Relaxed surfaces of Ge2Ga13Al14As27 (R3)

Miller indices refer to the conventional cell with roughly a = 10.5 Å, c = 39.0 Å. A slab's termination, or an adsorbate's site, needn't be the most stable one. Unless it was free, the lattice is the bulk crystal's, which may come from another functional.

A (01-18) slab (42 Al, 81 As, 39 Ga and 6 Ge atoms), relaxed in r2SCAN with the first 64 atoms held:
168
Lattice="10.6223 0 0 0 27.8155 0 0 0 26.7002" pbc="T T F"
As 7.587 15.065 11.029
As 7.588 22.022 11.047
As 7.583 1.166 11.057
As 7.592 8.105 11.057
Ga 1.485 2.342 11.306
Al 1.524 9.274 11.338
Ga 1.495 16.229 11.391
Al 1.537 23.167 11.374
As 0.766 6.972 11.646
As 0.731 13.91 11.655
As 0.76 20.863 11.685
As 0.783 27.811 11.676
Ga 5.311 1.155 11.965
Al 5.311 8.105 11.959
Ge 5.311 15.067 11.974
Al 5.311 22.031 11.993
As 4.538 5.801 12.289
As 4.558 12.74 12.272
As 4.552 19.704 12.286
As 4.555 26.667 12.295
Ga 9.123 0.008 12.576
Al 9.122 6.909 12.56
Ga 9.09 13.897 12.633
Al 9.105 20.881 12.607
As 8.321 4.628 12.899
As 8.355 11.563 12.909
As 8.353 18.558 12.917
As 8.343 25.525 12.899
Al 2.247 5.769 13.17
Ga 2.259 12.787 13.226
Al 2.285 19.709 13.234
Ga 2.28 26.631 13.213
As 1.535 3.457 13.525
As 1.537 10.446 13.506
As 1.509 17.396 13.538
As 1.497 24.329 13.538
Al 6.058 4.631 13.82
Al 6.078 18.573 13.83
Ga 6.049 25.439 13.828
Ga 6.094 11.595 13.868
As 5.311 2.319 14.143
As 5.311 9.269 14.136
As 5.311 16.227 14.144
Ge 5.311 23.173 14.129
Al 9.876 3.477 14.395
Ga 9.842 24.341 14.438
Ga 9.896 10.446 14.477
Al 9.855 17.391 14.473
As 9.114 1.172 14.763
As 9.1 8.103 14.75
As 9.104 15.069 14.763
As 9.107 22.024 14.776
Ga 3.089 23.171 15.04
Al 3.04 2.303 15.064
Ga 3.033 9.312 15.088
Al 3.007 16.226 15.085
As 2.275 6.952 15.365
As 2.277 13.909 15.383
As 2.272 20.869 15.393
As 2.281 27.807 15.394
Ga 6.796 22.044 15.643
Al 6.835 1.161 15.674
Ga 6.806 8.116 15.727
Al 6.848 15.054 15.711
As 5.994 0.96 7.111
As 6.053 7.949 7.091
As 6.021 14.881 7.073
As 6.063 21.802 7.104
Al 7.303 2.852 7.732
As 9.902 6.798 7.7
As 9.893 13.727 7.738
Al 7.308 16.768 7.727
As 9.849 27.592 7.69
Ga 7.351 9.822 7.758
As 9.906 20.757 7.794
Ga 7.178 23.747 7.861
Al 9.769 2.132 8.063
Ga 9.7 9.111 8.098
Al 9.737 16.047 8.099
Ge 9.613 23.048 8.214
As 3.009 5.715 8.32
As 2.983 12.617 8.321
As 3.039 19.545 8.326
As 2.985 26.541 8.337
Al 4.164 14.656 8.548
Al 4.133 0.808 8.592
Ga 4.17 7.778 8.556
Ga 4.148 21.672 8.584
Al 7.647 0.031 8.744
Ga 7.646 6.865 8.726
Al 7.627 13.867 8.703
Ga 7.609 20.829 8.827
As 6.759 4.648 9.269
As 6.792 11.631 9.28
As 6.781 18.558 9.256
As 6.77 25.579 9.314
Ga 0.8 5.853 9.382
Al 0.802 12.835 9.41
Al 0.796 26.84 9.378
Ga 0.886 19.838 9.455
Ge 0.098 3.557 9.769
As 0.072 17.463 9.821
As 0.042 10.505 9.857
As 0.041 24.421 9.873
Ga 4.43 4.701 10.025
Al 4.455 11.653 10.001
Ga 4.463 18.624 10.095
Al 4.402 25.586 10.061
As 3.801 9.319 10.446
As 3.787 16.23 10.422
As 3.789 23.206 10.416
As 3.788 2.349 10.451
Ga 8.446 3.488 10.701
Al 8.367 10.429 10.764
Ga 8.381 17.436 10.778
Al 8.332 24.367 10.791
As 5.992 5.83 15.916
As 6.008 12.772 15.932
As 6.056 19.713 15.926
As 6.035 26.694 15.893
Ge 0.004 6.972 16.333
Al 0.02 0.034 16.351
Ga 0.017 20.876 16.367
Al 0.034 14.044 16.465
As 9.77 4.678 16.652
As 9.798 11.687 16.673
As 9.826 18.558 16.684
As 9.806 25.545 16.675
Al 3.822 12.824 17.017
Ga 3.855 19.733 16.982
Al 3.855 26.67 16.988
Ga 3.825 5.845 17.052
As 3 3.455 17.316
As 2.956 17.368 17.292
As 2.971 24.312 17.343
As 2.976 10.423 17.352
Al 7.478 25.7 17.543
Ga 7.439 4.884 17.597
Al 7.479 11.852 17.603
Ga 7.506 18.713 17.565
Al 0.587 10.08 17.749
As 6.845 2.521 17.786
Ga 0.624 3.097 17.809
As 6.818 9.498 17.816
As 6.858 16.357 17.814
As 6.833 23.372 17.82
Al 0.601 23.919 17.778
Ga 0.543 16.87 17.895
Ga 4.564 15.83 18.29
Al 4.582 22.737 18.305
Ga 4.591 1.905 18.357
Al 4.573 8.862 18.356
As 0.014 7.884 18.634
As 0.035 0.963 18.701
As 0.037 21.787 18.705
Ga 8.235 0.886 18.846
Al 8.175 7.825 18.827
Al 8.23 21.723 18.814
Ge 0.174 14.713 18.921
Ga 8.332 14.745 18.896
As 4.396 13.663 19.297
As 4.441 20.548 19.285
As 4.46 27.545 19.3
As 4.411 6.682 19.352
As 6.861 19.903 19.65
As 6.827 6.027 19.718
As 6.804 13.002 19.681
As 6.876 26.902 19.662

A (01-18) slab (42 Al, 81 As, 39 Ga and 6 Ge atoms), relaxed in r2SCAN with the first 64 atoms held:
168
Lattice="10.6223 0 0 0 27.8155 0 0 0 26.6672" pbc="T T F"
As 6.848 6.97 10.993
As 6.82 13.92 11.024
As 6.808 20.853 11.024
As 6.846 27.796 11.011
Al 0.747 1.155 11.306
Al 0.767 15.097 11.317
Ga 0.738 21.963 11.315
Ga 0.783 8.119 11.354
As 0 5.792 11.622
As 0 12.751 11.63
Ge 0 19.697 11.616
As 0 26.658 11.629
Al 4.565 0.001 11.881
Ga 4.531 20.865 11.924
Ga 4.584 6.97 11.964
Al 4.544 13.914 11.959
As 3.789 4.627 12.237
As 3.803 25.511 12.25
As 3.793 11.593 12.25
As 3.796 18.548 12.263
Ga 8.4 19.695 12.527
Ga 8.345 5.835 12.575
Al 8.319 12.75 12.571
Al 8.351 26.642 12.551
As 7.587 3.476 12.852
As 7.588 10.433 12.87
As 7.583 17.392 12.88
As 7.592 24.331 12.881
Ga 1.485 18.568 13.129
Ga 1.495 4.639 13.214
Al 1.537 11.578 13.197
Al 1.524 25.5 13.161
As 0.731 2.321 13.478
As 0.76 9.274 13.508
As 0.783 16.222 13.5
As 0.766 23.198 13.469
Ge 5.311 3.478 13.797
Al 5.311 10.442 13.816
Ga 5.311 17.381 13.788
Al 5.311 24.331 13.782
As 4.558 1.151 14.095
As 4.552 8.114 14.109
As 4.555 15.077 14.118
As 4.538 22.027 14.112
Al 9.105 9.291 14.43
Ga 9.123 16.234 14.399
Al 9.122 23.135 14.383
Ga 9.09 2.308 14.456
As 8.353 6.969 14.74
As 8.343 13.935 14.722
As 8.321 20.854 14.722
As 8.355 27.789 14.733
Ga 2.259 1.197 15.049
Ga 2.28 15.042 15.036
Al 2.247 21.995 14.993
Al 2.285 8.119 15.057
As 1.535 19.683 15.348
As 1.537 26.672 15.329
As 1.509 5.807 15.361
As 1.497 12.74 15.361
Al 6.058 20.857 15.643
Ga 6.094 0.006 15.691
Al 6.078 6.984 15.653
Ga 6.049 13.85 15.651
Ge 5.284 27.43 6.723
As 5.278 6.776 7.048
As 5.269 20.682 7.049
As 5.295 13.679 7.099
As 9.146 19.515 7.643
As 9.098 26.408 7.638
Ga 5.675 1.695 7.695
As 9.152 5.665 7.671
Al 6.522 8.701 7.694
As 9.105 12.536 7.726
Al 6.545 22.572 7.688
Ga 6.556 15.615 7.751
Al 8.968 8.002 8.014
Al 8.975 21.83 8.031
Ga 8.929 14.912 8.119
As 2.285 4.516 8.314
As 2.215 11.478 8.305
As 2.272 18.418 8.265
As 2.254 25.377 8.268
Ga 9.575 0.657 8.424
Ga 3.441 27.461 8.415
Al 3.423 6.6 8.542
Al 3.398 20.503 8.525
Ga 3.394 13.6 8.571
Al 6.899 5.821 8.686
Al 6.91 19.72 8.704
Ga 6.797 26.713 8.708
Ga 6.853 12.711 8.814
As 6.036 3.52 9.224
As 5.974 10.458 9.227
As 6.043 17.44 9.23
As 6.038 24.411 9.188
Al 0.098 4.84 9.326
Ge 0.038 11.706 9.408
Al 0.086 18.71 9.362
Ga 0.096 25.524 9.404
As 9.94 9.343 9.802
As 9.922 16.309 9.799
As 9.909 23.232 9.789
As 9.85 2.483 9.868
Al 3.684 3.503 10.024
Al 3.695 17.503 10.009
Ga 3.714 24.404 10.006
Ga 3.658 10.508 10.064
As 3.011 1.165 10.35
As 3.037 8.124 10.401
As 3.043 15.119 10.413
As 3.014 22.07 10.366
Al 7.517 2.283 10.726
Ga 7.598 9.329 10.728
Al 7.623 16.277 10.742
Ga 7.595 23.19 10.725
As 5.264 4.649 15.886
Ge 5.27 11.593 15.877
As 5.265 18.56 15.871
As 5.269 25.539 15.861
Ga 9.863 12.813 16.334
Al 9.897 19.823 16.342
Ga 9.886 26.604 16.335
Al 9.872 5.833 16.353
As 9.057 3.512 16.646
As 9.04 10.473 16.645
As 9.07 17.469 16.615
As 9.118 24.294 16.607
Al 3.041 4.628 16.96
Ga 3.143 11.683 16.965
Al 3.088 18.599 16.968
Ga 3.077 25.443 16.964
As 2.134 23.126 17.228
As 2.216 2.263 17.311
As 2.228 9.25 17.289
As 2.226 16.197 17.291
Al 6.738 3.623 17.525
Ga 6.704 10.713 17.542
Al 6.753 17.625 17.519
Ga 6.805 24.547 17.466
Al 10.445 1.839 17.739
Ga 10.467 8.861 17.742
As 6.079 15.289 17.737
Al 10.453 15.835 17.722
As 6.077 22.227 17.739
As 6.067 1.315 17.797
As 6.088 8.303 17.76
Al 3.813 0.652 18.297
Ga 3.823 7.676 18.256
Al 3.841 14.648 18.294
Ga 3.803 21.668 18.256
As 9.937 20.765 18.61
Ge 10.491 23.264 18.551
As 9.889 6.718 18.678
As 9.887 13.696 18.667
As 9.911 27.545 18.689
Ga 7.459 6.641 18.779
Al 7.45 13.645 18.793
Ga 7.549 20.623 18.781
Al 7.485 27.466 18.813
As 3.691 5.49 19.22
As 3.717 19.485 19.238
As 3.669 12.477 19.307
As 3.68 26.299 19.277
As 6.098 4.825 19.595
As 6.138 18.841 19.6
As 6.106 25.664 19.612
As 6.099 11.832 19.686

A (10-11) slab (28 Al, 54 As, 26 Ga and 4 Ge atoms), relaxed in r2SCAN with the first 58 atoms held:
112
Lattice="10.6223 0 0 -5.3112 13.4656 0 0 0 31.7329" pbc="T T F"
As 8.343 5.691 11.394
Al 3.811 9.834 11.376
As 0 2.399 11.74
Ga 6.049 6.567 11.716
Al 8.319 3.307 11.984
As -3.036 12.555 12.058
Ge 0 0.003 12.3
As -0.773 9.286 12.376
Al -3.065 10.128 12.635
As 1.497 6 12.714
Ga -0.78 6.872 12.935
As 3.793 2.698 13.019
Al 1.537 3.61 13.278
As 0.731 12.862 13.336
Ga 3.779 0.337 13.601
As 3.01 9.572 13.667
Al 0.747 10.463 13.902
Ge 5.311 6.273 13.983
Ga 3.089 7.152 14.221
As 7.588 2.998 14.3
Al 5.311 3.914 14.535
As 4.558 13.155 14.625
Ga 7.57 0.624 14.827
As -3.777 9.875 14.96
Al 4.565 10.72 15.165
As -1.516 6.601 15.26
Ga 6.796 7.443 15.465
As 0.76 3.315 15.584
Al -1.517 4.211 15.805
As 3.044 0.002 15.928
Ga 0.783 0.936 16.144
As 0 10.178 16.219
As 2.272 6.899 16.536
Al -2.272 11.064 16.473
Ga 0 7.774 16.782
As 4.552 3.596 16.859
Al 2.285 4.513 17.099
As 6.848 0.29 17.16
Ga 4.584 1.228 17.411
As 3.803 10.481 17.487
Al 1.524 11.359 17.733
As 6.094 7.195 17.827
Ga 3.812 8.068 18.048
As 8.353 3.91 18.129
Al 6.078 4.796 18.35
As 0 0.594 18.46
Ga 8.345 1.526 18.665
As -3.031 10.786 18.79
Al 5.311 11.656 19.023
As -0.756 7.497 19.092
As 1.509 4.21 19.412
Ga -3.032 8.375 19.364
As 3.789 0.887 19.745
Al -0.767 5.112 19.658
Ga 1.495 1.834 19.985
As 0.766 11.062 20.037
Al -1.5 11.929 20.333
As 3.032 7.786 20.351
As 3.237 11.384 6.705
As 5.449 8.124 7.03
As 7.607 4.862 7.368
As 9.892 1.575 7.643
Al 3.546 9.254 7.879
Ga 1.356 11.735 7.943
As -3.752 11.728 7.951
Ga 5.685 6.046 8.187
As -1.479 8.53 8.279
Ga 4.698 12.716 8.409
Al 8.01 2.764 8.492
Al 6.871 9.383 8.696
As 3.066 1.885 8.893
Ga -1.609 6.198 8.882
As 0.526 5.048 9.233
Al 0.757 2.575 9.319
Ga -2.548 13.044 9.57
As -0.145 12.002 9.69
As 2.221 8.713 9.845
Al -0.142 9.506 10.018
As 4.508 5.353 10.182
Ga 2.256 6.302 10.377
As 6.759 2.118 10.479
Al 4.401 2.914 10.623
As 3.82 12.26 10.762
As 6.085 8.96 11.057
Ga 1.562 13.206 11.062
As 5.361 4.507 20.701
Ga 0.731 8.66 20.673
Al 3.056 5.379 20.909
As 7.666 1.267 21.037
Ge 5.379 2.091 21.211
As 4.496 11.374 21.327
As 6.744 8.005 21.637
Al 2.212 12.337 21.6
As -1.575 4.65 21.953
Ga 4.506 8.97 21.97
As 0.601 1.598 22.342
Al -4.398 12.702 22.318
Al 6.84 5.634 22.438
Ga -2.128 9.178 22.75
As -2.282 11.623 22.724
Al 0.117 5.951 22.96
Ge 0.056 8.346 23.108
Ga 2.603 2.611 23.19
Ga 8.707 2.361 23.338
As 2.351 5.044 23.304
Al -0.388 12.946 23.514
As 4.86 1.92 23.632
Ga 1.822 9.718 23.931
As 1.785 12.133 24.038
Al 4.237 6.432 24.209
As 4.024 8.852 24.375
As 6.218 5.321 24.713

A (10-11) slab (28 Al, 54 As, 26 Ga and 4 Ge atoms), relaxed in r2SCAN with the first 58 atoms held:
112
Lattice="10.6223 0 0 -5.3112 13.4656 0 0 0 31.7329" pbc="T T F"
As 8.343 5.691 11.394
Al 3.811 9.834 11.376
As 0 2.399 11.74
Ga 6.049 6.567 11.716
Al 8.319 3.307 11.984
As -3.036 12.555 12.058
Ge 0 0.003 12.3
As -0.773 9.286 12.376
Al -3.065 10.128 12.635
As 1.497 6 12.714
Ga -0.78 6.872 12.935
As 3.793 2.698 13.019
Al 1.537 3.61 13.278
As 0.731 12.862 13.336
Ga 3.779 0.337 13.601
As 3.01 9.572 13.667
Al 0.747 10.463 13.902
Ge 5.311 6.273 13.983
Ga 3.089 7.152 14.221
As 7.588 2.998 14.3
Al 5.311 3.914 14.535
As 4.558 13.155 14.625
Ga 7.57 0.624 14.827
As -3.777 9.875 14.96
Al 4.565 10.72 15.165
As -1.516 6.601 15.26
Ga 6.796 7.443 15.465
As 0.76 3.315 15.584
Al -1.517 4.211 15.805
As 3.044 0.002 15.928
Ga 0.783 0.936 16.144
As 0 10.178 16.219
As 2.272 6.899 16.536
Al -2.272 11.064 16.473
Ga 0 7.774 16.782
As 4.552 3.596 16.859
Al 2.285 4.513 17.099
As 6.848 0.29 17.16
Ga 4.584 1.228 17.411
As 3.803 10.481 17.487
Al 1.524 11.359 17.733
As 6.094 7.195 17.827
Ga 3.812 8.068 18.048
As 8.353 3.91 18.129
Al 6.078 4.796 18.35
As 0 0.594 18.46
Ga 8.345 1.526 18.665
As -3.031 10.786 18.79
Al 5.311 11.656 19.023
As -0.756 7.497 19.092
As 1.509 4.21 19.412
Ga -3.032 8.375 19.364
As 3.789 0.887 19.745
Al -0.767 5.112 19.658
Ga 1.495 1.834 19.985
As 0.766 11.062 20.037
Al -1.5 11.929 20.333
As 3.032 7.786 20.351
As 3.243 11.373 6.709
As 5.451 8.111 7.032
As 7.625 4.859 7.37
As 9.903 1.569 7.646
Al 3.549 9.242 7.886
Ga 1.361 11.724 7.945
As -3.759 11.71 7.99
Ga 5.699 6.03 8.189
As -1.466 8.504 8.28
Ga 4.692 12.716 8.414
Al 8.018 2.761 8.49
Al 6.885 9.346 8.694
As 3.078 1.875 8.894
Ga -1.587 6.171 8.915
As 0.578 5.045 9.152
Al 0.773 2.582 9.317
Ga -2.53 13.042 9.577
As -0.139 11.99 9.693
As 2.225 8.704 9.851
Al -0.14 9.492 10.017
As 4.514 5.35 10.184
Ga 2.256 6.286 10.371
As 6.764 2.117 10.477
Al 4.406 2.912 10.622
As 3.819 12.26 10.767
As 6.085 8.963 11.058
Ga 1.563 13.208 11.062
As 5.359 4.508 20.701
Ga 0.731 8.66 20.672
Al 3.054 5.379 20.909
As 7.665 1.265 21.036
Ge 5.377 2.091 21.211
As 4.496 11.373 21.328
As 6.742 8.009 21.64
Al 2.212 12.336 21.6
As -1.577 4.65 21.953
Ga 4.503 8.969 21.971
As 0.599 1.6 22.342
Al -4.399 12.703 22.32
Al 6.838 5.636 22.434
Ga -2.129 9.181 22.749
As -2.282 11.626 22.725
Al 0.112 5.952 22.963
Ge 0.055 8.347 23.107
Ga 2.601 2.611 23.192
Ga 8.699 2.358 23.335
As 2.346 5.044 23.304
Al -0.388 12.947 23.516
As 4.859 1.921 23.633
Ga 1.82 9.719 23.935
As 1.785 12.135 24.039
Al 4.223 6.435 24.208
As 4.022 8.853 24.378
As 6.204 5.313 24.709

A (10-17) slab (42 Al, 81 As, 39 Ga and 6 Ge atoms), relaxed in r2SCAN with the first 68 atoms held:
168
Lattice="10.6223 0 0 -5.3112 25.1527 0 0 0 28.1815" pbc="T T F"
Al 5.311 14.571 11.308
As 6.042 19.217 11.254
As 3.042 0.646 11.403
Ga -3.052 21.14 11.426
Al 4.544 2.579 11.621
Ge 5.311 7.203 11.605
Ga 6.796 9.08 11.812
As 7.592 13.794 11.765
As -0.753 20.341 11.95
Al -1.5 15.695 12.034
As 6.82 1.77 12.09
Ga 0.783 22.298 12.128
Al 8.319 3.697 12.315
As -1.516 8.342 12.268
As 0.766 14.876 12.443
Ga 0 10.249 12.501
As 3.044 21.488 12.641
Al 2.247 16.799 12.708
As 0 2.886 12.79
Ga 4.584 23.406 12.809
Al 1.537 4.831 13.007
As 2.272 9.46 12.951
As 4.538 16.023 13.127
Ga 3.812 11.357 13.18
As -3.775 22.569 13.301
Al 6.058 17.936 13.36
As 3.793 4.007 13.475
Ga -2.278 24.507 13.477
As 6.094 10.588 13.646
Al 5.311 5.94 13.673
As -2.301 17.144 13.829
Ga 7.591 12.511 13.884
As 0 23.708 13.997
Al -0.747 19.016 14.063
Ga 6.806 0.512 14.184
As 7.588 5.129 14.16
As -0.756 11.701 14.32
Al 9.105 7.053 14.353
As 1.535 18.277 14.521
Ga 0.738 13.645 14.6
Al 3.04 20.189 14.736
As 3.789 24.828 14.691
As 0.76 6.266 14.836
Ge 0 1.603 14.89
Al 2.285 8.187 15.046
As 3.032 12.8 14.998
Ga 4.531 14.727 15.238
As 5.311 19.387 15.189
As 2.275 0.789 15.371
Al -3.787 21.294 15.411
As 4.552 7.372 15.531
Ga 3.779 2.764 15.565
Al 6.078 9.276 15.722
As 6.808 13.957 15.704
Ga -2.223 15.839 15.941
As -1.508 20.502 15.863
As 6.042 1.915 16.049
Al 0 22.421 16.104
Ga 7.57 3.838 16.221
As 8.353 8.497 16.198
Al -0.767 10.43 16.416
Ge 0 15.053 16.401
Ga 1.485 16.93 16.607
As 2.281 21.645 16.561
As 9.869 3.039 16.745
Al 3.811 23.546 16.83
Ga 0.783 4.995 16.923
As 1.509 9.621 16.885
As 2.029 6.008 6.928
As 4.357 12.611 7.096
As -3.813 19.048 7.101
As 3.728 0.228 7.315
As 6.132 6.843 7.424
Al 3.792 7.407 7.713
As -2.197 13.515 7.669
Ga 1.306 0.343 7.854
Ga 6.061 14.009 7.871
As 0.158 19.986 7.917
As 7.527 1.368 7.952
Al -2.242 20.525 8.014
As -0.726 7.933 8.135
Ga 5.159 1.975 8.177
As 1.608 14.541 8.275
Al 7.531 8.573 8.354
As 3.973 21.32 8.371
Ga -0.729 15.206 8.544
Al 1.64 21.773 8.696
As 0.706 2.629 8.781
Ga 8.937 3.091 8.837
Al 5.364 23.347 8.848
Ga 2.2 4.696 8.928
As 3.036 9.349 8.99
Al 0.653 9.696 8.983
Al 4.554 11.322 9.129
As 5.358 15.945 9.215
Ga 2.956 16.303 9.154
Ga 6.805 17.999 9.233
As -3.008 22.419 9.356
As 4.476 3.858 9.521
Al -1.494 24.332 9.523
Ga 6.001 5.838 9.704
As 6.811 10.446 9.711
Al -2.279 12.365 9.858
As -1.564 17.031 9.932
Ge 0.031 18.899 10.085
As 0.778 23.584 10.053
Al 7.606 0.352 10.205
As 8.297 4.969 10.214
Ga -0.745 6.891 10.387
As -0.003 11.558 10.389
Al 1.568 13.477 10.545
As 2.332 18.184 10.599
Ga 3.882 20.242 10.624
As 4.554 24.691 10.758
Al 0.764 1.437 10.949
As 1.497 6.06 10.899
Ga 3.077 7.994 11.13
As 3.811 12.642 11.088
Al 3.031 11.557 17.067
As 3.819 16.219 17.128
As -4.56 22.689 17.235
Ga 5.349 18.177 17.315
As 3.029 4.154 17.514
As 5.309 10.748 17.517
Al -3.153 24.632 17.483
Ga 4.487 6.243 17.721
As -2.995 17.362 17.793
Al 6.765 12.734 17.876
As -0.832 23.862 17.915
Ga -1.532 19.346 18.091
Al 5.964 0.616 18.172
As 6.888 5.253 18.203
As -1.535 11.883 18.246
Ga 8.305 7.543 18.409
As 0.89 18.455 18.537
Al 0.005 13.79 18.555
As 2.941 25.018 18.566
As -0.009 6.538 18.736
Ga 2.428 20.56 18.747
Al 9.783 1.72 18.852
As 2.35 12.956 18.974
Ga 1.695 8.375 19.056
Al 3.083 2.346 19.185
Al 3.926 14.863 19.225
As 4.74 19.754 19.168
As 1.302 0.701 19.467
Al -2.856 15.59 19.457
Al 9.136 4.937 19.571
Ga -4.214 21.844 19.566
As 3.863 7.423 19.728
Ge 5.049 9.595 19.675
Al 3.305 17.971 19.734
Ga -0.418 22.224 19.708
Al 6.771 3.352 19.789
As 6.085 13.954 19.884
Ga -1.28 10.249 19.999
Al 0.834 16.544 20.125
As -2.142 20.585 20.116
As 5.127 1.719 20.245
Ga 2.772 10.962 20.316
As 7.417 8.719 20.427
Ga 3.52 23.442 20.37
As -0.843 14.953 20.601
As 8.922 2.996 20.844
As 1.726 21.778 20.765
As 0.86 9.577 21.047
As 2.984 16.164 21.166
Ge -4.752 23.778 21.179

A (0001) slab (28 Al, 54 As, 26 Ga and 4 Ge atoms), relaxed in r2SCAN with the first 56 atoms held:
112
Lattice="10.6223 0 0 0 18.3984 0 0 0 24.5911" pbc="T T F"
As 4.558 0.874 10.241
As 0.731 2.196 10.248
As 7.587 3.51 10.241
As 3.789 4.815 10.241
As 0 6.133 10.248
As 6.848 7.468 10.248
As 3.044 8.734 10.248
As 9.869 10.073 10.241
As 6.042 11.396 10.248
As 2.275 12.709 10.241
As 9.1 14.014 10.241
As 5.311 15.332 10.248
As 1.537 16.667 10.248
As 8.355 17.933 10.248
Ga 2.259 0.465 11.104
Ga 9.09 1.724 11.104
Ge 5.311 3.066 11.075
Ga 1.495 4.366 11.108
Ga 8.345 5.722 11.108
Ga 4.584 7.01 11.104
Ga 0.783 8.311 11.108
Ga 7.57 9.664 11.104
Ga 3.779 10.923 11.104
Ge 0 12.266 11.075
Ga 6.806 13.565 11.108
Ga 3.033 14.921 11.108
Ga 9.896 16.209 11.104
Ga 6.094 17.51 11.108
As 2.277 0.438 13.536
As 9.104 1.753 13.536
As 5.311 3.066 13.535
As 4.552 7.008 13.536
As 7.588 9.637 13.536
As 3.793 10.952 13.536
As 0 12.266 13.535
As 9.863 16.207 13.536
As 1.509 4.383 13.552
As 8.353 5.701 13.552
As 0.76 8.314 13.552
As 6.82 13.583 13.552
As 3.042 14.9 13.552
As 6.072 17.514 13.552
Al 0 0 14.375
Al 6.848 1.294 14.365
Al 3.007 2.622 14.365
Al 9.855 3.938 14.374
Al 6.078 5.284 14.365
Al 2.285 6.566 14.374
Al 9.105 7.895 14.374
Al 5.311 9.199 14.375
Al 1.537 10.493 14.365
Al 8.319 11.821 14.365
Al 4.544 13.137 14.374
Al 0.767 14.483 14.365
Al 7.596 15.765 14.374
Al 3.794 17.094 14.374
As 6.809 1.329 6.71
As 3.064 2.647 6.744
As 6.047 5.226 6.744
As 8.292 11.866 6.712
As 0.753 14.436 6.711
As 2.311 6.527 6.758
As 4.526 13.11 6.781
As 9.095 7.91 7.406
As 1.493 10.55 7.406
As 10.613 0.003 7.454
As 9.835 3.946 7.523
As 5.303 9.205 7.487
As 7.613 15.728 7.491
As 3.805 17.11 7.46
Al 3.817 4.793 7.625
Al 4.599 1.029 7.67
Al 0.927 2.228 7.727
Al 7.423 3.471 7.673
Al 0.144 6.185 7.726
Al 6.778 7.279 7.726
Al 2.952 8.63 7.718
Al 9.733 10.226 7.686
Al 6.106 11.524 7.709
Al 2.293 12.839 7.669
Al 9.221 13.892 7.67
Al 5.263 15.185 7.727
Al 1.467 16.492 7.721
Al 8.22 18.075 7.722
As 6.611 1.241 16.877
As 3.129 2.534 16.882
As 9.928 4.127 16.893
As 6.13 5.193 16.91
As 2.071 6.515 16.896
As 9.259 7.731 16.898
Ge 5.306 9.185 16.943
As 1.461 10.48 16.914
As 8.421 12.064 16.887
As 4.593 13.164 16.921
As 0.585 14.427 16.886
As 7.694 15.662 16.896
As 3.84 17.287 16.895
Ge 0.021 18.383 16.951
Ga 0.755 2.233 17.129
Ga 7.71 3.321 17.104
Ga 3.74 4.826 17.071
Ga 9.674 10.06 17.092
Ga 2.24 12.755 17.116
Ga 5.336 15.47 17.081
Ga 8.316 17.977 17.127
Ga 6.907 7.469 17.173
Ga 3.034 8.658 17.238
Ga 6.175 11.35 17.219
Ga 1.578 16.587 17.151
Ga 4.507 0.929 18.574
Ga 0.002 6.106 18.604
Ga 9.113 14.083 18.589

A (0001) slab (28 Al, 54 As, 26 Ga and 4 Ge atoms), relaxed in r2SCAN with the first 56 atoms held:
112
Lattice="10.6223 0 0 0 18.3984 0 0 0 24.5911" pbc="T T F"
As 4.558 0.874 10.241
As 0.731 2.196 10.248
As 7.587 3.51 10.241
As 3.789 4.815 10.241
As 0 6.133 10.248
As 6.848 7.468 10.248
As 3.044 8.734 10.248
As 9.869 10.073 10.241
As 6.042 11.396 10.248
As 2.275 12.709 10.241
As 9.1 14.014 10.241
As 5.311 15.332 10.248
As 1.537 16.667 10.248
As 8.355 17.933 10.248
Ga 2.259 0.465 11.104
Ga 9.09 1.724 11.104
Ge 5.311 3.066 11.075
Ga 1.495 4.366 11.108
Ga 8.345 5.722 11.108
Ga 4.584 7.01 11.104
Ga 0.783 8.311 11.108
Ga 7.57 9.664 11.104
Ga 3.779 10.923 11.104
Ge 0 12.266 11.075
Ga 6.806 13.565 11.108
Ga 3.033 14.921 11.108
Ga 9.896 16.209 11.104
Ga 6.094 17.51 11.108
As 2.277 0.438 13.536
As 9.104 1.753 13.536
As 5.311 3.066 13.535
As 4.552 7.008 13.536
As 7.588 9.637 13.536
As 3.793 10.952 13.536
As 0 12.266 13.535
As 9.863 16.207 13.536
As 1.509 4.383 13.552
As 8.353 5.701 13.552
As 0.76 8.314 13.552
As 6.82 13.583 13.552
As 3.042 14.9 13.552
As 6.072 17.514 13.552
Al 0 0 14.375
Al 6.848 1.294 14.365
Al 3.007 2.622 14.365
Al 9.855 3.938 14.374
Al 6.078 5.284 14.365
Al 2.285 6.566 14.374
Al 9.105 7.895 14.374
Al 5.311 9.199 14.375
Al 1.537 10.493 14.365
Al 8.319 11.821 14.365
Al 4.544 13.137 14.374
Al 0.767 14.483 14.365
Al 7.596 15.765 14.374
Al 3.794 17.094 14.374
As 6.816 1.322 6.715
As 8.306 11.861 6.726
As 0.76 14.436 6.717
As 3.066 2.647 6.769
As 6.053 5.228 6.787
As 2.313 6.525 6.764
As 4.534 13.112 6.779
As 9.11 7.907 7.295
As 1.504 10.542 7.385
As 10.618 18.395 7.365
As 9.843 3.943 7.502
As 5.315 9.209 7.47
As 7.623 15.729 7.482
As 3.808 17.108 7.467
Al 3.812 4.798 7.633
Al 4.609 1.025 7.672
Al 0.918 2.211 7.724
Al 7.436 3.461 7.673
Al 0.14 6.188 7.722
Al 6.808 7.297 7.724
Al 2.965 8.627 7.719
Al 9.743 10.207 7.688
Al 6.114 11.526 7.706
Al 2.301 12.832 7.663
Al 9.229 13.891 7.67
Al 5.272 15.185 7.724
Al 1.463 16.498 7.72
Al 8.239 18.075 7.725
As 6.609 1.241 16.878
As 3.129 2.537 16.881
As 9.928 4.126 16.893
As 6.13 5.194 16.909
As 2.072 6.517 16.897
As 9.259 7.732 16.899
Ge 5.305 9.186 16.942
As 1.462 10.48 16.912
As 8.422 12.066 16.887
As 4.593 13.163 16.92
As 0.586 14.425 16.886
As 7.693 15.662 16.897
As 3.839 17.285 16.894
Ge 0.021 18.382 16.952
Ga 0.754 2.233 17.129
Ga 7.71 3.322 17.104
Ga 3.74 4.828 17.077
Ga 9.675 10.062 17.095
Ga 2.242 12.754 17.121
Ga 5.335 15.469 17.085
Ga 8.315 17.977 17.129
Ga 6.907 7.47 17.176
Ga 3.035 8.659 17.244
Ga 6.177 11.35 17.221
Ga 1.577 16.586 17.153
Ga 4.504 0.929 18.573
Ga 0 6.108 18.605
Ga 9.112 14.084 18.59
